Relaxed structures from a DFT study of these cases:
- MoO2Br2 adsorbed on bare Pt(111)
- the reaction MoO2Br2 → MoO2Br* + Br* on bare Pt(111)

They can include metastable forms and reference structures, such as a clean host or a free molecule. Learned potentials proposed many of the starting structures, and made any amorphous part.

A slab (Br2MoO2Pt64), relaxed in r2SCAN+rVV10 with the first 32 atoms held:
69
Lattice="11.1024 0 0 -5.5512 9.615 0 0 0 25" pbc="T T F"
Pt 0 1.602 6
Pt 2.776 1.602 6
Pt 5.551 1.602 6
Pt 8.327 1.602 6
Pt -1.388 4.006 6
Pt 1.388 4.006 6
Pt 4.163 4.006 6
Pt 6.939 4.006 6
Pt -2.776 6.41 6
Pt 0 6.41 6
Pt 2.776 6.41 6
Pt 5.551 6.41 6
Pt -4.163 8.814 6
Pt -1.388 8.814 6
Pt 1.388 8.814 6
Pt 4.163 8.814 6
Pt 1.388 0.801 8.266
Pt 4.163 0.801 8.266
Pt 6.939 0.801 8.266
Pt 9.715 0.801 8.266
Pt 0 3.205 8.266
Pt 2.776 3.205 8.266
Pt 5.551 3.205 8.266
Pt 8.327 3.205 8.266
Pt -1.388 5.609 8.266
Pt 1.388 5.609 8.266
Pt 4.163 5.609 8.266
Pt 6.939 5.609 8.266
Pt -2.776 8.012 8.266
Pt 0 8.012 8.266
Pt 2.776 8.012 8.266
Pt 5.551 8.012 8.266
Pt 1.374 2.424 10.537
Pt 4.154 2.403 10.5
Pt 6.93 2.402 10.495
Pt 9.7 2.42 10.511
Pt 2.757 4.808 10.515
Pt 5.542 4.814 10.495
Pt -4.147 7.194 10.536
Pt -1.39 7.198 10.539
Pt 1.354 7.193 10.529
Pt 4.15 7.21 10.493
Pt -2.788 9.612 10.498
Pt -0.005 9.61 10.496
Pt 2.764 9.604 10.496
Pt 5.538 9.612 10.485
Pt -2.772 4.812 10.551
Pt -0.022 4.8 10.586
Pt -0.025 1.559 12.772
Pt 2.77 1.584 12.784
Pt 5.53 1.598 12.79
Pt 8.284 1.566 12.77
Pt 4.167 4.004 12.775
Pt 6.879 3.988 12.769
Pt 2.784 6.443 12.783
Pt 5.492 6.418 12.794
Pt -2.886 6.47 12.845
Pt 1.376 8.825 12.796
Pt 4.137 8.815 12.798
Pt -4.213 8.851 12.788
Pt -1.403 8.856 12.774
Pt -1.42 3.947 12.887
Pt 1.417 3.984 12.857
Pt 0.025 6.464 12.897
O -2.531 6.608 14.913
Mo -0.928 5.895 15.105
Br 1.546 4.311 15.286
Br -1.862 3.566 15.437
O -0.201 6.701 16.385

A slab (Br2MoO2Pt64), relaxed in r2SCAN+rVV10 with the first 32 atoms held:
69
Lattice="11.1024 0 0 -5.5512 9.615 0 0 0 25" pbc="T T F"
Pt 0 1.602 6
Pt 2.776 1.602 6
Pt 5.551 1.602 6
Pt 8.327 1.602 6
Pt -1.388 4.006 6
Pt 1.388 4.006 6
Pt 4.163 4.006 6
Pt 6.939 4.006 6
Pt -2.776 6.41 6
Pt 0 6.41 6
Pt 2.776 6.41 6
Pt 5.551 6.41 6
Pt -4.163 8.814 6
Pt -1.388 8.814 6
Pt 1.388 8.814 6
Pt 4.163 8.814 6
Pt 1.388 0.801 8.266
Pt 4.163 0.801 8.266
Pt 6.939 0.801 8.266
Pt 9.715 0.801 8.266
Pt 0 3.205 8.266
Pt 2.776 3.205 8.266
Pt 5.551 3.205 8.266
Pt 8.327 3.205 8.266
Pt -1.388 5.609 8.266
Pt 1.388 5.609 8.266
Pt 4.163 5.609 8.266
Pt 6.939 5.609 8.266
Pt -2.776 8.012 8.266
Pt 0 8.012 8.266
Pt 2.776 8.012 8.266
Pt 5.551 8.012 8.266
Pt 8.332 0.002 10.492
Pt -1.392 2.423 10.518
Pt 1.39 2.405 10.501
Pt 4.17 2.405 10.499
Pt 6.942 2.412 10.505
Pt -2.77 4.824 10.546
Pt -0.009 4.807 10.527
Pt 2.78 4.812 10.499
Pt 5.557 4.81 10.5
Pt -4.146 7.207 10.546
Pt -1.4 7.204 10.538
Pt 1.386 7.211 10.499
Pt 4.173 7.209 10.506
Pt -5.536 9.6 10.518
Pt -2.78 9.607 10.528
Pt -0.001 9.613 10.499
Pt 0.003 1.603 12.76
Pt 2.798 1.623 12.773
Pt 5.557 1.605 12.79
Pt 8.315 1.583 12.778
Pt -1.384 4.007 12.85
Pt 1.418 4.014 12.772
Pt 4.167 4.007 12.791
Pt 6.914 3.997 12.79
Pt 0.035 6.44 12.792
Pt 2.781 6.412 12.79
Pt 5.531 6.391 12.79
Pt -4.161 8.816 12.85
Pt -1.344 8.828 12.792
Pt 1.397 8.818 12.792
Pt 4.141 8.811 12.779
Pt -2.771 6.412 12.947
Br -1.442 4.126 15.323
Br -4.087 8.702 15.322
Mo -2.743 6.426 15.479
O -1.516 7.136 16.395
O 7.166 5.738 16.454

A slab (Br2MoO2Pt64), relaxed in r2SCAN+rVV10 with the first 32 atoms held:
69
Lattice="11.1024 0 0 -5.5512 9.615 0 0 0 25" pbc="T T F"
Pt 0 1.602 6
Pt 2.776 1.602 6
Pt 5.551 1.602 6
Pt 8.327 1.602 6
Pt -1.388 4.006 6
Pt 1.388 4.006 6
Pt 4.163 4.006 6
Pt 6.939 4.006 6
Pt -2.776 6.41 6
Pt 0 6.41 6
Pt 2.776 6.41 6
Pt 5.551 6.41 6
Pt -4.163 8.814 6
Pt -1.388 8.814 6
Pt 1.388 8.814 6
Pt 4.163 8.814 6
Pt 1.388 0.801 8.266
Pt 4.163 0.801 8.266
Pt 6.939 0.801 8.266
Pt 9.715 0.801 8.266
Pt 0 3.205 8.266
Pt 2.776 3.205 8.266
Pt 5.551 3.205 8.266
Pt 8.327 3.205 8.266
Pt -1.388 5.609 8.266
Pt 1.388 5.609 8.266
Pt 4.163 5.609 8.266
Pt 6.939 5.609 8.266
Pt -2.776 8.012 8.266
Pt 0 8.012 8.266
Pt 2.776 8.012 8.266
Pt 5.551 8.012 8.266
Pt 11.084 0.005 10.494
Pt 1.375 2.417 10.488
Pt 4.143 2.421 10.498
Pt 6.93 2.419 10.508
Pt 9.7 2.409 10.504
Pt -0.035 4.822 10.53
Pt 2.764 4.829 10.5
Pt 5.563 4.81 10.539
Pt 8.315 4.82 10.508
Pt 1.38 7.217 10.534
Pt 4.145 7.222 10.501
Pt 6.923 7.229 10.5
Pt -2.76 9.609 10.537
Pt -0.006 9.612 10.535
Pt 8.294 0.025 10.558
Pt -1.376 7.226 10.554
Pt 5.49 1.648 12.744
Pt 8.31 1.514 12.79
Pt -0.001 1.616 12.765
Pt 2.718 1.671 12.801
Pt 1.404 4.03 12.791
Pt 4.102 4.042 12.807
Pt -1.326 4.079 12.769
Pt 6.814 4.094 12.798
Pt 2.79 6.419 12.829
Pt -2.822 6.462 12.758
Pt 5.504 6.469 12.809
Pt -4.229 8.849 12.804
Pt 4.174 8.804 12.811
Pt 0.031 6.431 12.881
Pt 1.401 8.816 12.878
Pt -1.521 8.91 12.871
Br 8.28 3.21 14.716
Mo 0.334 8.263 15.044
O -1.25 9.006 15.038
Br 0.086 5.933 15.762
O 1.342 9.009 16.168

A slab (Br2MoO2Pt64), relaxed in r2SCAN+rVV10 with the first 32 atoms held:
69
Lattice="11.1024 0 0 -5.5512 9.615 0 0 0 25" pbc="T T F"
Pt 0 1.602 6
Pt 2.776 1.602 6
Pt 5.551 1.602 6
Pt 8.327 1.602 6
Pt -1.388 4.006 6
Pt 1.388 4.006 6
Pt 4.163 4.006 6
Pt 6.939 4.006 6
Pt -2.776 6.41 6
Pt 0 6.41 6
Pt 2.776 6.41 6
Pt 5.551 6.41 6
Pt -4.163 8.814 6
Pt -1.388 8.814 6
Pt 1.388 8.814 6
Pt 4.163 8.814 6
Pt 1.388 0.801 8.266
Pt 4.163 0.801 8.266
Pt 6.939 0.801 8.266
Pt 9.715 0.801 8.266
Pt 0 3.205 8.266
Pt 2.776 3.205 8.266
Pt 5.551 3.205 8.266
Pt 8.327 3.205 8.266
Pt -1.388 5.609 8.266
Pt 1.388 5.609 8.266
Pt 4.163 5.609 8.266
Pt 6.939 5.609 8.266
Pt -2.776 8.012 8.266
Pt 0 8.012 8.266
Pt 2.776 8.012 8.266
Pt 5.551 8.012 8.266
Pt 1.389 2.405 10.499
Pt 4.162 2.405 10.5
Pt 6.936 2.398 10.499
Pt 9.716 2.398 10.499
Pt 0.004 4.816 10.528
Pt 2.775 4.821 10.538
Pt 5.547 4.816 10.528
Pt 8.327 4.806 10.501
Pt -1.369 7.206 10.519
Pt 1.4 7.199 10.545
Pt 4.152 7.199 10.546
Pt 6.919 7.206 10.518
Pt -2.776 9.609 10.493
Pt 0.006 9.607 10.506
Pt 2.775 9.608 10.5
Pt 5.545 9.608 10.506
Pt -0.001 1.597 12.79
Pt 2.775 1.592 12.793
Pt 5.551 1.597 12.791
Pt 8.326 1.599 12.791
Pt -1.395 3.977 12.773
Pt 1.396 3.961 12.791
Pt 4.154 3.961 12.791
Pt 6.946 3.977 12.773
Pt -2.777 6.408 12.761
Pt 5.552 6.407 12.85
Pt -4.155 8.835 12.78
Pt -1.398 8.834 12.781
Pt 1.392 8.84 12.792
Pt 4.156 8.84 12.791
Pt -0.002 6.408 12.851
Pt 2.774 6.401 12.945
Br 0.134 6.405 15.322
Br 5.419 6.405 15.324
Mo 2.779 6.42 15.479
O 2.771 5.033 16.441
O 2.77 7.829 16.407

A slab (Br2MoO2Pt64), relaxed in r2SCAN+rVV10 with the first 32 atoms held:
69
Lattice="11.1024 0 0 -5.5512 9.615 0 0 0 25" pbc="T T F"
Pt 0 1.602 6
Pt 2.776 1.602 6
Pt 5.551 1.602 6
Pt 8.327 1.602 6
Pt -1.388 4.006 6
Pt 1.388 4.006 6
Pt 4.163 4.006 6
Pt 6.939 4.006 6
Pt -2.776 6.41 6
Pt 0 6.41 6
Pt 2.776 6.41 6
Pt 5.551 6.41 6
Pt -4.163 8.814 6
Pt -1.388 8.814 6
Pt 1.388 8.814 6
Pt 4.163 8.814 6
Pt 1.388 0.801 8.266
Pt 4.163 0.801 8.266
Pt 6.939 0.801 8.266
Pt 9.715 0.801 8.266
Pt 0 3.205 8.266
Pt 2.776 3.205 8.266
Pt 5.551 3.205 8.266
Pt 8.327 3.205 8.266
Pt -1.388 5.609 8.266
Pt 1.388 5.609 8.266
Pt 4.163 5.609 8.266
Pt 6.939 5.609 8.266
Pt -2.776 8.012 8.266
Pt 0 8.012 8.266
Pt 2.776 8.012 8.266
Pt 5.551 8.012 8.266
Pt 0.014 0.007 10.502
Pt 2.792 0.007 10.533
Pt 5.542 0.008 10.538
Pt 8.329 0.019 10.49
Pt -1.358 2.409 10.532
Pt 1.394 2.407 10.505
Pt 4.151 2.407 10.542
Pt 6.95 2.424 10.494
Pt -2.775 4.835 10.521
Pt -0.001 4.824 10.507
Pt 2.793 4.819 10.498
Pt 5.568 4.817 10.501
Pt 1.388 7.217 10.515
Pt 4.179 7.219 10.495
Pt -4.139 7.239 10.554
Pt -1.372 7.218 10.558
Pt 8.305 1.639 12.805
Pt -0.091 1.686 12.785
Pt 2.89 1.717 12.797
Pt 5.626 1.676 12.813
Pt -1.41 4.041 12.8
Pt 1.423 4.05 12.751
Pt 6.945 4.022 12.824
Pt 4.213 4.077 12.811
Pt 2.812 6.435 12.792
Pt 5.537 6.4 12.811
Pt -4.184 8.736 12.778
Pt 1.454 8.849 12.794
Pt 4.145 8.822 12.763
Pt -1.278 8.915 12.841
Pt -2.798 6.383 12.881
Pt 0.067 6.411 12.857
Br 1.364 0.868 14.696
Mo -1.768 7.015 15.025
O -1.543 8.752 15.009
Br 0.383 6.012 15.655
O -2.887 6.582 16.204

A slab (Br2MoO2Pt64), relaxed in r2SCAN+rVV10 with the first 32 atoms held:
69
Lattice="11.1024 0 0 -5.5512 9.615 0 0 0 25" pbc="T T F"
Pt 0 1.602 6
Pt 2.776 1.602 6
Pt 5.551 1.602 6
Pt 8.327 1.602 6
Pt -1.388 4.006 6
Pt 1.388 4.006 6
Pt 4.163 4.006 6
Pt 6.939 4.006 6
Pt -2.776 6.41 6
Pt 0 6.41 6
Pt 2.776 6.41 6
Pt 5.551 6.41 6
Pt -4.163 8.814 6
Pt -1.388 8.814 6
Pt 1.388 8.814 6
Pt 4.163 8.814 6
Pt 1.388 0.801 8.266
Pt 4.163 0.801 8.266
Pt 6.939 0.801 8.266
Pt 9.715 0.801 8.266
Pt 0 3.205 8.266
Pt 2.776 3.205 8.266
Pt 5.551 3.205 8.266
Pt 8.327 3.205 8.266
Pt -1.388 5.609 8.266
Pt 1.388 5.609 8.266
Pt 4.163 5.609 8.266
Pt 6.939 5.609 8.266
Pt -2.776 8.012 8.266
Pt 0 8.012 8.266
Pt 2.776 8.012 8.266
Pt 5.551 8.012 8.266
Pt 0.003 0.001 10.499
Pt 1.39 2.4 10.5
Pt 4.169 2.396 10.525
Pt 6.925 2.389 10.52
Pt 9.71 2.407 10.493
Pt -2.77 4.829 10.521
Pt -0.002 4.814 10.505
Pt 2.77 4.807 10.5
Pt 5.55 4.808 10.501
Pt -4.156 7.211 10.524
Pt -1.394 7.227 10.547
Pt 1.383 7.214 10.499
Pt 4.16 7.215 10.5
Pt -2.762 9.607 10.539
Pt -0.016 9.611 10.546
Pt 2.768 9.613 10.505
Pt -0.006 1.606 12.794
Pt 2.736 1.615 12.794
Pt 8.351 1.6 12.78
Pt -1.373 3.986 12.781
Pt 1.386 4.005 12.792
Pt 4.144 4.026 12.774
Pt 6.94 4.006 12.761
Pt 0.028 6.397 12.788
Pt 2.775 6.409 12.791
Pt 5.524 6.416 12.773
Pt -4.196 8.842 12.79
Pt 1.412 8.794 12.789
Pt 4.161 8.815 12.79
Pt 5.551 1.602 12.85
Pt -2.775 6.411 12.851
Pt -1.377 8.807 12.945
Br 5.413 1.514 15.322
Br -2.765 6.601 15.322
Mo -1.714 9.017 15.458
O 2.458 0.199 16.011
O -0.758 8.468 16.741

A slab (Br2MoO2Pt64), relaxed in r2SCAN+rVV10 with the first 32 atoms held:
69
Lattice="11.1024 0 0 -5.5512 9.615 0 0 0 25" pbc="T T F"
Pt 0 1.602 6
Pt 2.776 1.602 6
Pt 5.551 1.602 6
Pt 8.327 1.602 6
Pt -1.388 4.006 6
Pt 1.388 4.006 6
Pt 4.163 4.006 6
Pt 6.939 4.006 6
Pt -2.776 6.41 6
Pt 0 6.41 6
Pt 2.776 6.41 6
Pt 5.551 6.41 6
Pt -4.163 8.814 6
Pt -1.388 8.814 6
Pt 1.388 8.814 6
Pt 4.163 8.814 6
Pt 1.388 0.801 8.266
Pt 4.163 0.801 8.266
Pt 6.939 0.801 8.266
Pt 9.715 0.801 8.266
Pt 0 3.205 8.266
Pt 2.776 3.205 8.266
Pt 5.551 3.205 8.266
Pt 8.327 3.205 8.266
Pt -1.388 5.609 8.266
Pt 1.388 5.609 8.266
Pt 4.163 5.609 8.266
Pt 6.939 5.609 8.266
Pt -2.776 8.012 8.266
Pt 0 8.012 8.266
Pt 2.776 8.012 8.266
Pt 5.551 8.012 8.266
Pt 0.009 0 10.493
Pt -1.384 2.421 10.519
Pt 1.394 2.399 10.5
Pt 4.166 2.43 10.54
Pt 6.937 2.396 10.496
Pt -2.756 4.808 10.533
Pt 2.774 4.805 10.514
Pt 5.551 4.811 10.51
Pt -1.378 7.216 10.517
Pt 1.403 7.183 10.549
Pt 4.163 7.207 10.512
Pt 6.924 7.191 10.535
Pt -2.765 9.607 10.499
Pt -0.001 9.607 10.5
Pt 2.771 9.61 10.493
Pt -0.02 4.808 10.56
Pt 6.956 3.986 12.748
Pt 0.016 1.586 12.782
Pt 2.768 1.564 12.804
Pt 5.574 1.56 12.801
Pt 8.327 1.583 12.774
Pt 4.173 3.885 12.797
Pt 1.391 3.971 12.778
Pt -2.737 6.443 12.815
Pt 2.699 6.474 12.788
Pt 5.663 6.47 12.798
Pt -4.129 8.846 12.8
Pt -1.386 8.836 12.818
Pt 1.379 8.852 12.806
Pt 4.178 8.853 12.762
Pt -1.379 3.991 12.937
Pt -0.001 6.468 12.875
Br 4.18 5.61 14.697
Mo -0.488 5.641 15.162
Br -1.74 3.505 15.504
O 1.005 5.439 15.928
O -1.362 6.845 15.957

A slab (Br2MoO2Pt64), relaxed in r2SCAN+rVV10 with the first 32 atoms held:
69
Lattice="11.1024 0 0 -5.5512 9.615 0 0 0 25" pbc="T T F"
Pt 0 1.603 6
Pt 2.776 1.603 6
Pt 5.551 1.603 6
Pt 8.327 1.603 6
Pt -1.388 4.006 6
Pt 1.388 4.006 6
Pt 4.163 4.006 6
Pt 6.939 4.006 6
Pt -2.776 6.41 6
Pt 0 6.41 6
Pt 2.776 6.41 6
Pt 5.551 6.41 6
Pt -4.163 8.814 6
Pt -1.388 8.814 6
Pt 1.388 8.814 6
Pt 4.163 8.814 6
Pt 1.388 0.801 8.266
Pt 4.163 0.801 8.266
Pt 6.939 0.801 8.266
Pt 9.715 0.801 8.266
Pt 0 3.205 8.266
Pt 2.776 3.205 8.266
Pt 5.551 3.205 8.266
Pt 8.327 3.205 8.266
Pt -1.388 5.609 8.266
Pt 1.388 5.609 8.266
Pt 4.163 5.609 8.266
Pt 6.939 5.609 8.266
Pt -2.776 8.012 8.266
Pt 0 8.012 8.266
Pt 2.776 8.012 8.266
Pt 5.551 8.012 8.266
Pt 0.01 0.003 10.493
Pt 2.788 0.008 10.499
Pt 5.569 0.012 10.497
Pt 8.338 0.012 10.489
Pt -1.38 2.421 10.518
Pt 1.402 2.411 10.503
Pt 4.18 2.413 10.502
Pt 6.952 2.435 10.522
Pt -0.011 4.803 10.545
Pt 2.792 4.818 10.495
Pt 5.581 4.811 10.539
Pt -1.392 7.218 10.513
Pt 1.4 7.221 10.485
Pt 4.193 7.211 10.517
Pt -2.765 4.831 10.574
Pt -4.155 7.203 10.57
Pt 0.046 1.601 12.776
Pt 2.812 1.626 12.797
Pt 5.579 1.604 12.8
Pt 8.342 1.581 12.77
Pt -1.266 4.018 12.847
Pt 1.458 4.021 12.791
Pt 4.169 4 12.781
Pt 2.783 6.439 12.774
Pt 0.075 6.462 12.775
Pt 1.419 8.835 12.796
Pt -4.135 8.883 12.783
Pt -1.336 8.875 12.778
Pt 4.179 8.856 12.782
Pt 6.931 3.972 12.885
Pt 5.54 6.448 12.857
Pt -2.718 6.5 12.89
O -1.628 3.794 14.908
Mo 7.871 4.513 15.099
Br 5.37 6.082 15.28
Br -2.323 6.846 15.455
O 7.138 3.696 16.366

A slab (Br2MoO2Pt64), relaxed in r2SCAN+rVV10 with the first 32 atoms held:
69
Lattice="11.1024 0 0 -5.5512 9.615 0 0 0 25" pbc="T T F"
Pt 0 1.602 6
Pt 2.776 1.602 6
Pt 5.551 1.602 6
Pt 8.327 1.602 6
Pt -1.388 4.006 6
Pt 1.388 4.006 6
Pt 4.163 4.006 6
Pt 6.939 4.006 6
Pt -2.776 6.41 6
Pt 0 6.41 6
Pt 2.776 6.41 6
Pt 5.551 6.41 6
Pt -4.163 8.814 6
Pt -1.388 8.814 6
Pt 1.388 8.814 6
Pt 4.163 8.814 6
Pt 1.388 0.801 8.266
Pt 4.163 0.801 8.266
Pt 6.939 0.801 8.266
Pt 9.715 0.801 8.266
Pt 0 3.205 8.266
Pt 2.776 3.205 8.266
Pt 5.551 3.205 8.266
Pt 8.327 3.205 8.266
Pt -1.388 5.609 8.266
Pt 1.388 5.609 8.266
Pt 4.163 5.609 8.266
Pt 6.939 5.609 8.266
Pt -2.776 8.012 8.266
Pt 0 8.012 8.266
Pt 2.776 8.012 8.266
Pt 5.551 8.012 8.266
Pt 1.387 2.404 10.515
Pt 4.166 2.404 10.491
Pt 6.93 2.409 10.493
Pt 9.713 2.403 10.513
Pt -2.755 4.8 10.54
Pt -0.002 4.808 10.516
Pt 2.752 4.797 10.539
Pt 5.551 4.833 10.514
Pt -1.404 7.212 10.501
Pt 1.392 7.216 10.494
Pt 4.181 7.203 10.532
Pt -2.792 9.596 10.511
Pt -0.007 9.612 10.5
Pt 2.782 9.604 10.496
Pt 0.004 0.021 10.556
Pt 6.913 7.204 10.557
Pt -0.012 1.502 12.789
Pt 2.821 1.584 12.763
Pt 5.555 1.592 12.799
Pt 8.287 1.582 12.764
Pt 4.196 3.982 12.777
Pt 6.906 3.988 12.784
Pt -1.486 4.063 12.799
Pt 1.485 4.065 12.798
Pt -2.773 6.438 12.82
Pt -0.005 6.453 12.765
Pt 2.768 6.454 12.789
Pt -1.364 8.824 12.799
Pt 1.376 8.822 12.799
Pt 4.113 8.799 12.815
Pt -4.116 8.83 12.872
Pt 5.545 6.405 12.956
Br 0.004 3.2 14.709
Mo -4.586 8.04 15.173
Br 5.222 5.932 15.526
O -3.098 7.835 15.942
O 5.661 9.276 15.944
